Relaxed crystal structures

LaW2As5 (P4/mmm), relaxed in r2SCAN+rVV10:
{"group": "P4/mmm", "cell": {"a": 4.459, "c": 7.639}, "sites": [["La", "1a", 0, 0, 0], ["W", "1b", 0, 0, 0.5], ["W", "1d", 0.5, 0.5, 0.5], ["As", "1c", 0.5, 0.5, 0], ["As", "4i", 0, 0.5, 0.3103]]}

LaW2As5 (P21/m), relaxed in r2SCAN+rVV10:
{"group": "P2_1/m", "cell": {"a": 9.124, "b": 5.462, "c": 10.023, "beta": 136.71}, "sites": [["La", "2e", 0.3571, 0.25, 0.698], ["W", "4f", 0.0694, 0.0017, 0.8549], ["As", "2e", 0.806, 0.25, 0.8441], ["As", "2e", -0.0746, 0.25, 0.5696], ["As", "2e", 0.6997, 0.25, 0.1409], ["As", "2e", 0.3691, 0.25, 0.1647], ["As", "2e", 0.2709, 0.25, 0.3447]]}

LaW2As5 (Pm), relaxed in r2SCAN+rVV10:
{"group": "Pm", "cell": {"a": 5.942, "b": 6.315, "c": 9.077, "beta": 100.56}, "sites": [["W", "2c", 0.167, 0.2474, 0.5], ["W", "1a", 0.6134, 0, 0.4963], ["W", "1b", 0.6228, 0.5, 0.5146], ["As", "1a", 0.9069, 0, 0.3237], ["As", "1b", 0.9083, 0.5, 0.327], ["As", "2c", 0.4097, 0.2583, 0.2998], ["As", "1a", -0.0016, 0, 0.6759], ["As", "1b", 0.0262, 0.5, 0.682], ["As", "2c", 0.5145, 0.2346, 0.7054], ["La", "1a", 0.294, 0, 0.9829], ["La", "1b", 0.7375, 0.5, -0.0158], ["As", "1b", 0.2099, 0.5, 0.9457], ["As", "1a", 0.8158, 0, 0.0577]]}

LaW2As5 (P-1), relaxed in r2SCAN+rVV10:
{"group": "P-1", "cell": {"a": 6.289, "b": 6.186, "c": 9.093, "alpha": 99.94, "beta": 104.75, "gamma": 90}, "sites": [["La", "2i", 0.2102, 0.2639, 0.0421], ["W", "2i", 0.1799, 0.876, 0.4937], ["W", "2i", 0.1734, 0.3675, 0.4836], ["As", "2i", 0.3539, 0.7715, 0.0712], ["As", "2i", 0.4974, 0.8413, 0.352], ["As", "2i", 0.5199, 0.3448, 0.3631], ["As", "2i", 0.9735, 0.0625, 0.2701], ["As", "2i", 0.9717, 0.575, 0.2758]]}

LaW2As5 (P-1), relaxed in r2SCAN+rVV10:
{"group": "P-1", "cell": {"a": 4.949, "b": 6.483, "c": 10.833, "alpha": 72.12, "beta": 79.38, "gamma": 73.03}, "sites": [["La", "2i", 0.7966, 0.8086, 0.4382], ["W", "2i", 0.1486, 0.9074, 0.1159], ["W", "2i", 0.1045, 0.4064, 0.1283], ["As", "2i", 0.6937, 0.2872, 0.0715], ["As", "2i", 0.7123, 0.7823, 0.0782], ["As", "2i", 0.2778, 0.0307, 0.2922], ["As", "2i", 0.2592, 0.5448, 0.2963], ["As", "2i", 0.7501, 0.3624, 0.3509]]}

LaW2As5 (P-1), relaxed in r2SCAN+rVV10:
{"group": "P-1", "cell": {"a": 6.344, "b": 6.235, "c": 8.704, "alpha": 101.78, "beta": 86.35, "gamma": 88.94}, "sites": [["La", "2i", 0.7826, 0.2664, 0.0323], ["W", "2i", 0.1839, 0.871, 0.477], ["W", "2i", 0.1774, 0.3728, 0.4965], ["As", "2i", 0.6827, 0.7741, 0.0642], ["As", "2i", 0.5822, 0.8478, 0.3437], ["As", "2i", 0.5661, 0.3417, 0.3783], ["As", "2i", 0.0667, 0.0742, 0.2738], ["As", "2i", 0.0853, 0.5488, 0.2675]]}

LaW2As5 (P21/c), relaxed in r2SCAN+rVV10:
{"group": "P2_1/c", "cell": {"a": 6.349, "b": 6.24, "c": 16.996, "beta": 86.22}, "sites": [["La", "4e", 0.7818, 0.3914, 0.7664], ["W", "4e", 0.1841, 0.8782, 0.9886], ["W", "4e", 0.177, 0.3747, 0.9985], ["As", "4e", 0.6836, 0.889, 0.7816], ["As", "4e", 0.582, 0.8893, 0.9216], ["As", "4e", 0.5651, 0.3736, 0.9393], ["As", "4e", 0.0667, 0.1374, 0.887], ["As", "4e", 0.0863, 0.6139, 0.8835]]}

LaW2As5 (P21), relaxed in r2SCAN+rVV10:
{"group": "P2_1", "cell": {"a": 6.397, "b": 6.154, "c": 17.274, "beta": 89.37}, "sites": [["La", "2a", 0.4007, 0.175, 0.1435], ["La", "2a", 0.8946, 0.7499, 0.1689], ["W", "2a", 0.8771, 0.1854, 0.4034], ["W", "2a", 0.3786, 0.1833, 0.3994], ["W", "2a", 0.1287, 0.8251, 0.4143], ["W", "2a", 0.6275, 0.8253, 0.4134], ["As", "2a", 0.3711, 0.3825, -0.0177], ["As", "2a", 0.7524, 0.2579, -0.0071], ["As", "2a", 0.8941, 0.2644, 0.1229], ["As", "2a", 0.3934, 0.6586, 0.1915], ["As", "2a", 0.1248, 0.0843, 0.2957], ["As", "2a", 0.6382, 0.0821, 0.2959], ["As", "2a", 0.8789, 0.5702, 0.3328], ["As", "2a", 0.3801, 0.579, 0.3296], ["As", "2a", 0.1285, 0.4388, 0.4772], ["As", "2a", 0.6225, 0.4414, 0.4778]]}

AcW2As5 (P-1), no spin, relaxed in r2SCAN+rVV10:
{"group": "P-1", "cell": {"a": 6.358, "b": 6.312, "c": 8.917, "alpha": 101.59, "beta": 85.29, "gamma": 89.06}, "sites": [["Ac", "2i", 0.7827, 0.2661, 0.0369], ["W", "2i", 0.1844, 0.8721, 0.4787], ["W", "2i", 0.1756, 0.3726, 0.4954], ["As", "2i", 0.685, 0.7758, 0.0739], ["As", "2i", 0.5858, 0.8496, 0.3479], ["As", "2i", 0.5689, 0.3452, 0.3853], ["As", "2i", 0.0759, 0.074, 0.2796], ["As", "2i", 0.0932, 0.5528, 0.2738]]}

AcW2As5 (P21), no spin, relaxed in r2SCAN+rVV10:
{"group": "P2_1", "cell": {"a": 6.495, "b": 6.198, "c": 17.597, "beta": 89.9}, "sites": [["Ac", "2a", 0.3901, 0.175, 0.1453], ["Ac", "2a", 0.8865, 0.7461, 0.1746], ["W", "2a", 0.8748, 0.1868, 0.4065], ["W", "2a", 0.3758, 0.187, 0.4032], ["W", "2a", 0.1275, 0.8302, 0.4178], ["W", "2a", 0.6245, 0.8293, 0.4168], ["As", "2a", 0.374, 0.3704, -0.0199], ["As", "2a", 0.7464, 0.243, -0.0064], ["As", "2a", 0.887, 0.2588, 0.1216], ["As", "2a", 0.3858, 0.6603, 0.1989], ["As", "2a", 0.1206, 0.0932, 0.3021], ["As", "2a", 0.6319, 0.0916, 0.3023], ["As", "2a", 0.8744, 0.5747, 0.3408], ["As", "2a", 0.3755, 0.5848, 0.3349], ["As", "2a", 0.1275, 0.4426, 0.4768], ["As", "2a", 0.6223, 0.4442, 0.4775]]}

LaW2As5 (P-1), relaxed in r2SCAN+rVV10:
{"group": "P-1", "cell": {"a": 6.328, "b": 8.501, "c": 12.296, "alpha": 82.16, "beta": 82.57, "gamma": 89.08}, "sites": [["La", "2i", 0.1693, 0.4748, 0.3539], ["La", "2i", 0.2875, 0.5094, 0.8612], ["W", "2i", 0.0427, -0.0052, 0.8823], ["W", "2i", 0.1682, 0.9752, 0.3336], ["W", "2i", 0.3341, 0.0178, 0.6643], ["W", "2i", 0.4835, 1.0023, 0.1161], ["As", "2i", 0.0651, 0.7978, 0.744], ["As", "2i", 0.0756, 0.2287, 0.7358], ["As", "2i", 0.1174, 0.1528, 0.5102], ["As", "2i", 0.2256, 0.5422, 0.0976], ["As", "2i", 0.2433, 0.8272, 0.0327], ["As", "2i", 0.2468, 0.1805, -0.007], ["As", "2i", 0.3666, 0.564, 0.5616], ["As", "2i", 0.3805, 0.858, 0.4942], ["As", "2i", 0.43, 0.2003, 0.2517], ["As", "2i", 0.4506, 0.7717, 0.2644]]}

LaRe2As5 (P-1), no spin, relaxed in r2SCAN+rVV10:
{"group": "P-1", "cell": {"a": 6.485, "b": 8.446, "c": 11.982, "alpha": 81.73, "beta": 82.1, "gamma": 89.02}, "sites": [["La", "2i", 0.1713, 0.4586, 0.3537], ["La", "2i", 0.2758, 0.5026, 0.8529], ["Re", "2i", 0.0449, 0.0002, 0.884], ["Re", "2i", 0.2006, 0.9708, 0.3342], ["Re", "2i", 0.3613, 0.0246, 0.6636], ["Re", "2i", 0.4858, 0.9973, 0.1135], ["As", "2i", 0.0663, 0.82, 0.7368], ["As", "2i", 0.0691, 0.2206, 0.7255], ["As", "2i", 0.1153, 0.1376, 0.5173], ["As", "2i", 0.2297, 0.54, 0.0962], ["As", "2i", 0.2402, 0.8285, 0.0335], ["As", "2i", 0.2427, 0.1775, 0.001], ["As", "2i", 0.3618, 0.5623, 0.5639], ["As", "2i", 0.3824, 0.856, 0.4994], ["As", "2i", 0.4401, 0.1979, 0.2455], ["As", "2i", 0.452, 0.7642, 0.2645]]}

LaRe2As5 (P-1), no spin, relaxed in r2SCAN+rVV10:
{"group": "P-1", "cell": {"a": 6.084, "b": 6.174, "c": 8.97, "alpha": 100.13, "beta": 84.17, "gamma": 90.09}, "sites": [["La", "2i", 0.7783, 0.2553, 0.0235], ["Re", "2i", 0.1868, 0.8703, 0.4843], ["Re", "2i", 0.1913, 0.375, 0.494], ["As", "2i", 0.6907, 0.7706, 0.08], ["As", "2i", 0.5871, 0.839, 0.3543], ["As", "2i", 0.5813, 0.3329, 0.354], ["As", "2i", 0.0927, 0.0803, 0.2865], ["As", "2i", 0.1009, 0.5604, 0.2827]]}
